Relaxed structures from a DFT study of Si at the Σ9 (114)[1-10] symmetric tilt grain boundary in bcc Mo

They can include metastable forms and reference structures, such as a clean host or a free molecule. Learned potentials proposed many of the starting structures, and made any amorphous part.

A periodic cell (143 Mo and 1 Si atoms), relaxed in r2SCAN with the first 20 atoms held:
144
Lattice="8.9117 0 0 0 9.4523 0 0 0 27.2938" pbc="T T T"
Mo 1.114 3.699 0.082
Mo 5.57 3.699 0.082
Mo 3.342 8.425 0.082
Mo 7.798 8.425 0.082
Mo 1.114 1.07 0.304
Mo 5.57 1.07 0.304
Mo 3.342 5.796 0.304
Mo 7.798 5.796 0.304
Mo 3.342 3.192 1.466
Mo 7.798 3.192 1.466
Mo 1.114 7.918 1.466
Mo 5.57 7.918 1.466
Mo 3.342 0.528 25.355
Mo 7.798 0.528 25.355
Mo 1.114 5.255 25.355
Mo 5.57 5.255 25.355
Mo 3.342 3.078 26.033
Mo 7.798 3.078 26.033
Mo 1.114 7.804 26.033
Mo 5.57 7.804 26.033
Mo 3.342 0.624 2.095
Mo 7.798 0.624 2.096
Mo 1.114 5.348 2.098
Mo 5.57 5.35 2.097
Mo 1.116 2.661 2.87
Mo 5.571 2.661 2.87
Mo 3.342 7.387 2.87
Mo 7.8 7.387 2.87
Mo 1.115 0.06 3.567
Mo 5.571 0.06 3.566
Mo 3.343 4.785 3.567
Mo 7.799 4.785 3.566
Mo 3.342 2.128 4.362
Mo 7.798 2.128 4.361
Mo 1.114 6.854 4.359
Mo 5.57 6.854 4.36
Mo 1.115 4.251 5.068
Mo 5.571 4.252 5.063
Mo 3.342 8.978 5.062
Mo 7.799 8.978 5.062
Mo 1.114 1.619 5.831
Mo 5.57 1.619 5.829
Mo 3.342 6.346 5.831
Mo 7.798 6.346 5.832
Mo 3.342 3.729 6.545
Mo 7.798 3.729 6.544
Mo 1.114 8.456 6.546
Mo 5.57 8.46 6.545
Mo 3.338 1.087 7.343
Mo 7.801 1.087 7.342
Mo 1.113 5.808 7.336
Mo 5.569 5.811 7.338
Mo 5.569 3.199 8.046
Mo 3.339 7.926 8.045
Mo 7.798 7.927 8.045
Mo 1.113 3.195 8.064
Mo 1.112 0.567 8.807
Mo 5.568 0.576 8.805
Mo 3.34 5.294 8.808
Mo 7.797 5.294 8.809
Mo 3.335 2.689 9.527
Mo 7.802 2.69 9.527
Mo 1.113 7.413 9.513
Mo 5.569 7.418 9.51
Mo 3.342 0.027 10.312
Mo 7.796 0.028 10.311
Mo 1.113 4.755 10.313
Mo 5.568 4.761 10.311
Mo 5.569 2.165 11.002
Mo 3.335 6.891 11.011
Mo 7.802 6.891 11.011
Mo 1.113 2.139 11.06
Mo 5.569 8.923 11.724
Mo 3.341 4.185 11.754
Mo 7.796 4.186 11.753
Mo 1.111 8.932 11.783
Mo 3.321 1.619 12.409
Mo 7.816 1.62 12.41
Mo 1.114 6.367 12.396
Mo 5.569 6.386 12.387
Mo 5.568 1.05 13.736
Si 1.112 1.085 13.745
Mo 3.342 5.766 13.739
Mo 7.796 5.766 13.738
Mo 1.112 3.675 13.809
Mo 5.566 3.67 13.853
Mo 3.224 8.47 13.883
Mo 7.908 8.469 13.872
Mo 3.328 1.557 15.085
Mo 7.807 1.556 15.085
Mo 1.112 6.288 15.11
Mo 5.567 6.33 15.094
Mo 3.345 4.129 15.717
Mo 7.789 4.129 15.716
Mo 1.111 8.867 15.688
Mo 5.567 8.866 15.739
Mo 1.111 2.075 16.433
Mo 5.568 2.096 16.499
Mo 3.335 6.819 16.49
Mo 7.8 6.819 16.491
Mo 1.112 4.683 17.187
Mo 5.567 4.688 17.181
Mo 3.343 9.41 17.187
Mo 7.792 9.41 17.186
Mo 3.336 2.615 17.974
Mo 7.8 2.615 17.974
Mo 1.112 7.333 17.99
Mo 5.568 7.342 17.987
Mo 1.112 0.486 18.684
Mo 5.567 0.495 18.683
Mo 3.338 5.213 18.684
Mo 7.798 5.213 18.684
Mo 1.113 3.108 19.429
Mo 5.569 3.114 19.446
Mo 3.339 7.841 19.45
Mo 7.797 7.841 19.449
Mo 3.337 1.003 20.158
Mo 7.801 1.003 20.158
Mo 1.112 5.723 20.166
Mo 5.569 5.727 20.162
Mo 3.342 3.642 20.96
Mo 7.797 3.642 20.96
Mo 1.114 8.368 20.957
Mo 5.569 8.373 20.958
Mo 1.113 1.527 21.665
Mo 5.569 1.527 21.668
Mo 3.342 6.254 21.666
Mo 7.797 6.254 21.666
Mo 1.114 4.15 22.415
Mo 5.57 4.151 22.421
Mo 3.34 8.877 22.422
Mo 7.799 8.877 22.422
Mo 3.341 2.027 23.14
Mo 7.797 2.027 23.14
Mo 1.114 6.753 23.143
Mo 5.57 6.754 23.141
Mo 3.343 4.685 23.933
Mo 7.798 4.686 23.933
Mo 1.114 9.412 23.93
Mo 5.571 9.412 23.932
Mo 1.115 2.562 24.642
Mo 5.571 2.56 24.643
Mo 3.342 7.287 24.642
Mo 7.799 7.287 24.642

A slab (143 Mo and 1 Si atoms), relaxed in r2SCAN with the first 20 atoms held:
144
Lattice="8.9117 0 0 0 9.4523 0 0 0 38.85" pbc="T T F"
Mo 3.34 0.533 18.124
Mo 7.796 0.533 18.124
Mo 1.112 5.259 18.124
Mo 5.568 5.259 18.124
Mo 3.34 3.082 18.81
Mo 7.796 3.082 18.81
Mo 1.112 7.808 18.81
Mo 5.568 7.808 18.81
Mo 1.112 3.729 20.151
Mo 5.568 3.729 20.151
Mo 3.34 8.455 20.151
Mo 7.796 8.455 20.151
Mo 1.112 1.107 20.379
Mo 5.568 1.107 20.379
Mo 3.34 5.833 20.379
Mo 7.796 5.833 20.379
Mo 3.34 3.213 21.536
Mo 7.796 3.213 21.536
Mo 1.112 7.939 21.536
Mo 5.568 7.939 21.536
Mo 1.111 1.048 6.497
Mo 5.567 1.048 6.497
Mo 3.34 5.775 6.497
Mo 7.795 5.775 6.497
Mo 1.11 3.507 7.136
Mo 5.566 3.507 7.136
Mo 3.338 8.233 7.136
Mo 7.794 8.233 7.136
Mo 3.338 1.494 7.759
Mo 7.794 1.494 7.759
Mo 1.11 6.221 7.759
Mo 5.566 6.221 7.759
Mo 3.339 4.135 8.454
Mo 7.795 4.135 8.454
Mo 1.111 8.861 8.454
Mo 5.567 8.861 8.454
Mo 1.111 2.074 9.287
Mo 5.567 2.074 9.287
Mo 3.339 6.8 9.287
Mo 7.795 6.8 9.287
Mo 1.11 4.681 10.006
Mo 5.566 4.681 10.006
Mo 3.338 9.408 10.006
Mo 7.794 9.408 10.006
Mo 3.339 2.569 10.75
Mo 7.795 2.569 10.75
Mo 1.111 7.295 10.75
Mo 5.567 7.295 10.75
Mo 1.111 0.454 11.474
Mo 5.567 0.454 11.474
Mo 3.339 5.18 11.474
Mo 7.795 5.18 11.474
Mo 1.111 3.088 12.248
Mo 5.567 3.088 12.248
Mo 3.339 7.814 12.248
Mo 7.795 7.814 12.248
Mo 3.339 0.989 12.961
Mo 7.795 0.989 12.961
Mo 1.111 5.715 12.961
Mo 5.567 5.715 12.961
Mo 3.339 3.627 13.724
Mo 7.795 3.627 13.724
Mo 1.111 8.353 13.724
Mo 5.567 8.353 13.724
Mo 1.112 1.516 14.448
Mo 5.567 1.516 14.448
Mo 3.34 6.242 14.447
Mo 7.795 6.242 14.447
Mo 1.112 4.14 15.204
Mo 5.568 4.14 15.204
Mo 3.34 8.867 15.204
Mo 7.796 8.867 15.204
Mo 3.341 2.019 15.926
Mo 7.796 2.019 15.926
Mo 1.113 6.745 15.926
Mo 5.569 6.745 15.926
Mo 3.341 4.676 16.703
Mo 7.797 4.676 16.703
Mo 1.113 9.402 16.703
Mo 5.569 9.402 16.703
Mo 1.113 2.556 17.425
Mo 5.569 2.556 17.425
Mo 3.341 7.282 17.424
Mo 7.797 7.282 17.424
Mo 3.34 0.649 22.168
Mo 7.796 0.649 22.166
Mo 1.112 5.375 22.163
Mo 5.568 5.375 22.163
Mo 1.112 2.688 22.933
Mo 5.569 2.688 22.933
Mo 3.34 7.412 22.924
Mo 7.797 7.412 22.931
Mo 1.113 0.087 23.628
Mo 5.567 0.087 23.627
Mo 3.34 4.812 23.638
Mo 7.796 4.812 23.633
Mo 3.339 2.161 24.421
Mo 7.795 2.158 24.423
Mo 1.11 6.884 24.421
Mo 5.568 6.884 24.421
Mo 1.11 4.282 25.129
Mo 5.569 4.281 25.131
Mo 3.339 9.009 25.137
Mo 7.795 9.01 25.133
Mo 1.109 1.654 25.885
Mo 5.569 1.655 25.885
Mo 3.339 6.375 25.87
Mo 7.794 6.379 25.885
Mo 3.339 3.754 26.617
Mo 7.795 3.763 26.604
Mo 1.112 8.489 26.595
Mo 5.565 8.489 26.595
Mo 3.339 1.123 27.379
Mo 7.794 1.124 27.395
Mo 1.112 5.847 27.388
Mo 5.565 5.847 27.388
Mo 1.114 3.239 28.104
Mo 5.562 3.239 28.105
Mo 3.338 7.96 28.094
Mo 7.794 7.962 28.109
Mo 1.1 0.638 28.843
Mo 5.574 0.638 28.842
Mo 3.338 5.368 28.84
Mo 7.793 5.353 28.854
Mo 3.339 2.733 29.607
Mo 7.794 2.755 29.563
Mo 1.103 7.473 29.561
Mo 5.574 7.474 29.562
Mo 3.338 0.027 30.314
Mo 7.794 0.075 30.427
Mo 1.117 4.823 30.4
Mo 5.561 4.822 30.4
Mo 1.059 2.174 31.087
Mo 5.616 2.174 31.088
Mo 3.338 6.864 31.09
Mo 7.794 6.926 31.109
Mo 3.337 4.206 31.683
Mo 7.793 4.215 31.712
Mo 1.164 8.917 31.715
Mo 5.514 8.917 31.715
Si 3.337 1.692 32.193
Mo 7.793 1.741 32.36
Mo 1.119 6.475 32.357
Mo 5.562 6.476 32.357

A slab (144 Mo and 1 Si atoms), relaxed in r2SCAN with the first 20 atoms held:
145
Lattice="8.9117 0 0 0 9.4523 0 0 0 38.85" pbc="T T F"
Mo 3.34 0.533 18.124
Mo 7.796 0.533 18.124
Mo 1.112 5.259 18.124
Mo 5.568 5.259 18.124
Mo 3.34 3.082 18.81
Mo 7.796 3.082 18.81
Mo 1.112 7.808 18.81
Mo 5.568 7.808 18.81
Mo 1.112 3.729 20.151
Mo 5.568 3.729 20.151
Mo 3.34 8.455 20.151
Mo 7.796 8.455 20.151
Mo 1.112 1.107 20.379
Mo 5.568 1.107 20.379
Mo 3.34 5.833 20.379
Mo 7.796 5.833 20.379
Mo 3.34 3.213 21.536
Mo 7.796 3.213 21.536
Mo 1.112 7.939 21.536
Mo 5.568 7.939 21.536
Si 3.337 3.119 5.879
Mo 1.124 1.144 6.468
Mo 5.553 1.144 6.467
Mo 3.337 5.642 6.485
Mo 7.794 5.7 6.491
Mo 1.115 3.58 7.089
Mo 5.559 3.581 7.088
Mo 7.792 8.262 7.129
Mo 3.337 8.252 7.168
Mo 7.792 1.516 7.718
Mo 3.337 1.462 7.806
Mo 1.094 6.228 7.768
Mo 5.579 6.229 7.768
Mo 1.098 8.87 8.437
Mo 5.578 8.87 8.438
Mo 3.338 4.153 8.482
Mo 7.793 4.163 8.488
Mo 1.099 2.08 9.302
Mo 5.577 2.08 9.301
Mo 3.337 6.826 9.257
Mo 7.793 6.817 9.271
Mo 1.103 4.689 10.006
Mo 5.571 4.689 10.006
Mo 3.337 9.41 10.027
Mo 7.793 9.415 9.988
Mo 7.793 2.574 10.741
Mo 1.107 7.311 10.742
Mo 5.569 7.31 10.742
Mo 3.338 2.568 10.758
Mo 1.105 0.46 11.469
Mo 5.571 0.46 11.469
Mo 3.338 5.189 11.472
Mo 7.794 5.193 11.481
Mo 3.338 7.821 12.244
Mo 7.794 7.822 12.243
Mo 1.112 3.098 12.252
Mo 5.565 3.098 12.252
Mo 3.338 1.002 12.961
Mo 7.794 0.999 12.955
Mo 1.11 5.721 12.964
Mo 5.566 5.722 12.964
Mo 3.339 3.635 13.729
Mo 7.794 3.632 13.726
Mo 1.111 8.361 13.725
Mo 5.567 8.361 13.724
Mo 1.111 1.521 14.445
Mo 5.567 1.521 14.445
Mo 3.339 6.249 14.449
Mo 7.795 6.25 14.451
Mo 1.112 4.147 15.206
Mo 5.567 4.147 15.206
Mo 3.34 8.869 15.206
Mo 7.796 8.87 15.203
Mo 3.341 2.021 15.928
Mo 7.796 2.022 15.927
Mo 1.112 6.75 15.926
Mo 5.569 6.75 15.926
Mo 3.341 4.679 16.701
Mo 7.797 4.678 16.702
Mo 1.112 9.404 16.705
Mo 5.569 9.404 16.705
Mo 1.113 2.557 17.423
Mo 5.569 2.558 17.423
Mo 3.341 7.283 17.424
Mo 7.797 7.283 17.426
Mo 3.34 0.647 22.167
Mo 7.796 0.647 22.167
Mo 1.112 5.373 22.167
Mo 5.568 5.373 22.167
Mo 1.113 2.683 22.931
Mo 5.569 2.683 22.931
Mo 3.341 7.41 22.932
Mo 7.797 7.409 22.932
Mo 1.112 0.083 23.63
Mo 5.568 0.083 23.63
Mo 3.34 4.809 23.63
Mo 7.796 4.809 23.63
Mo 3.339 2.154 24.423
Mo 7.795 2.154 24.423
Mo 1.111 6.88 24.423
Mo 5.567 6.88 24.423
Mo 1.111 4.277 25.135
Mo 5.567 4.277 25.135
Mo 3.339 9.003 25.135
Mo 7.795 9.003 25.135
Mo 1.111 1.645 25.884
Mo 5.566 1.645 25.884
Mo 3.338 6.371 25.885
Mo 7.794 6.371 25.885
Mo 3.339 3.755 26.596
Mo 7.795 3.755 26.596
Mo 1.111 8.481 26.596
Mo 5.567 8.481 26.596
Mo 3.338 1.112 27.387
Mo 7.794 1.112 27.387
Mo 1.11 5.838 27.387
Mo 5.566 5.838 27.387
Mo 1.11 3.228 28.104
Mo 5.566 3.228 28.104
Mo 3.338 7.954 28.104
Mo 7.793 7.954 28.104
Mo 1.109 0.615 28.847
Mo 5.565 0.615 28.847
Mo 3.337 5.341 28.847
Mo 7.793 5.341 28.847
Mo 3.338 2.734 29.561
Mo 7.794 2.734 29.561
Mo 1.11 7.46 29.561
Mo 5.566 7.46 29.561
Mo 3.338 0.068 30.401
Mo 7.794 0.068 30.401
Mo 1.11 4.794 30.401
Mo 5.566 4.794 30.401
Mo 1.109 2.153 31.093
Mo 5.565 2.153 31.093
Mo 3.337 6.879 31.093
Mo 7.793 6.879 31.093
Mo 3.336 4.17 31.712
Mo 7.792 4.17 31.712
Mo 1.109 8.896 31.712
Mo 5.564 8.896 31.712
Mo 3.337 1.712 32.356
Mo 7.793 1.712 32.356
Mo 1.109 6.438 32.356
Mo 5.565 6.438 32.356

A slab (143 Mo and 1 Si atoms), relaxed in r2SCAN with the first 20 atoms held:
144
Lattice="8.9117 0 0 0 9.4523 0 0 0 38.85" pbc="T T F"
Mo 3.34 0.533 18.124
Mo 7.796 0.533 18.124
Mo 1.112 5.259 18.124
Mo 5.568 5.259 18.124
Mo 3.34 3.082 18.81
Mo 7.796 3.082 18.81
Mo 1.112 7.808 18.81
Mo 5.568 7.808 18.81
Mo 1.112 3.729 20.151
Mo 5.568 3.729 20.151
Mo 3.34 8.455 20.151
Mo 7.796 8.455 20.151
Mo 1.112 1.107 20.379
Mo 5.568 1.107 20.379
Mo 3.34 5.833 20.379
Mo 7.796 5.833 20.379
Mo 3.34 3.213 21.536
Mo 7.796 3.213 21.536
Mo 1.112 7.939 21.536
Mo 5.568 7.939 21.536
Mo 5.565 1.075 6.492
Mo 3.333 5.814 6.495
Mo 7.801 5.813 6.495
Si 1.109 1.029 6.66
Mo 5.565 3.552 7.138
Mo 3.284 8.254 7.136
Mo 7.848 8.254 7.136
Mo 1.107 3.542 7.169
Mo 5.565 6.268 7.742
Mo 3.388 1.515 7.767
Mo 7.74 1.514 7.767
Mo 1.109 6.206 7.762
Mo 5.565 8.869 8.428
Mo 3.333 4.164 8.454
Mo 7.8 4.165 8.454
Mo 1.109 8.821 8.545
Mo 1.11 2.074 9.241
Mo 5.566 2.095 9.286
Mo 3.346 6.815 9.286
Mo 7.785 6.814 9.286
Mo 1.11 4.71 10.013
Mo 5.564 4.694 9.999
Mo 3.346 9.431 10.011
Mo 7.784 9.431 10.011
Mo 3.334 2.58 10.749
Mo 5.566 7.303 10.745
Mo 7.798 2.58 10.75
Mo 1.11 7.301 10.76
Mo 1.111 0.465 11.483
Mo 5.566 0.466 11.466
Mo 3.336 5.189 11.474
Mo 7.796 5.189 11.474
Mo 1.111 3.087 12.226
Mo 5.567 3.096 12.239
Mo 3.336 7.823 12.249
Mo 7.796 7.823 12.248
Mo 3.34 1 12.962
Mo 7.793 1 12.962
Mo 1.11 5.719 12.977
Mo 5.566 5.725 12.961
Mo 3.341 3.633 13.729
Mo 7.792 3.632 13.73
Mo 1.111 8.359 13.722
Mo 5.567 8.362 13.726
Mo 5.567 1.52 14.449
Mo 3.341 6.247 14.449
Mo 7.793 6.247 14.449
Mo 1.111 1.524 14.452
Mo 1.112 4.144 15.196
Mo 5.568 4.144 15.2
Mo 3.339 8.871 15.206
Mo 7.796 8.871 15.206
Mo 3.34 2.025 15.926
Mo 7.796 2.025 15.926
Mo 1.112 6.749 15.933
Mo 5.568 6.748 15.928
Mo 3.34 4.678 16.706
Mo 7.797 4.679 16.706
Mo 1.113 9.406 16.702
Mo 5.569 9.405 16.703
Mo 1.113 2.558 17.428
Mo 5.569 2.558 17.425
Mo 3.34 7.284 17.422
Mo 7.798 7.284 17.422
Mo 3.34 0.647 22.167
Mo 7.796 0.647 22.167
Mo 1.112 5.372 22.167
Mo 5.568 5.373 22.167
Mo 1.113 2.683 22.932
Mo 5.569 2.683 22.932
Mo 3.341 7.409 22.931
Mo 7.797 7.409 22.931
Mo 1.112 0.083 23.63
Mo 5.568 0.083 23.63
Mo 3.34 4.809 23.63
Mo 7.796 4.809 23.63
Mo 3.339 2.154 24.423
Mo 7.795 2.154 24.423
Mo 1.111 6.88 24.423
Mo 5.567 6.88 24.423
Mo 1.111 4.277 25.135
Mo 5.567 4.277 25.135
Mo 3.339 9.003 25.135
Mo 7.795 9.003 25.135
Mo 1.111 1.645 25.885
Mo 5.567 1.645 25.885
Mo 3.339 6.372 25.884
Mo 7.795 6.372 25.885
Mo 3.339 3.755 26.596
Mo 7.795 3.755 26.596
Mo 1.111 8.481 26.596
Mo 5.567 8.481 26.596
Mo 3.338 1.112 27.387
Mo 7.794 1.112 27.387
Mo 1.11 5.838 27.388
Mo 5.566 5.838 27.388
Mo 1.11 3.228 28.104
Mo 5.566 3.228 28.104
Mo 3.338 7.954 28.104
Mo 7.794 7.954 28.104
Mo 1.109 0.616 28.847
Mo 5.565 0.616 28.847
Mo 3.337 5.342 28.847
Mo 7.793 5.342 28.847
Mo 3.338 2.734 29.561
Mo 7.794 2.734 29.561
Mo 1.11 7.46 29.561
Mo 5.566 7.46 29.561
Mo 3.338 0.068 30.401
Mo 7.794 0.068 30.401
Mo 1.11 4.794 30.401
Mo 5.566 4.794 30.401
Mo 1.11 2.153 31.093
Mo 5.566 2.153 31.093
Mo 3.338 6.88 31.093
Mo 7.794 6.88 31.093
Mo 3.337 4.171 31.712
Mo 7.793 4.171 31.712
Mo 1.109 8.897 31.712
Mo 5.565 8.897 31.712
Mo 3.338 1.712 32.356
Mo 7.794 1.712 32.356
Mo 1.11 6.439 32.356
Mo 5.566 6.439 32.356
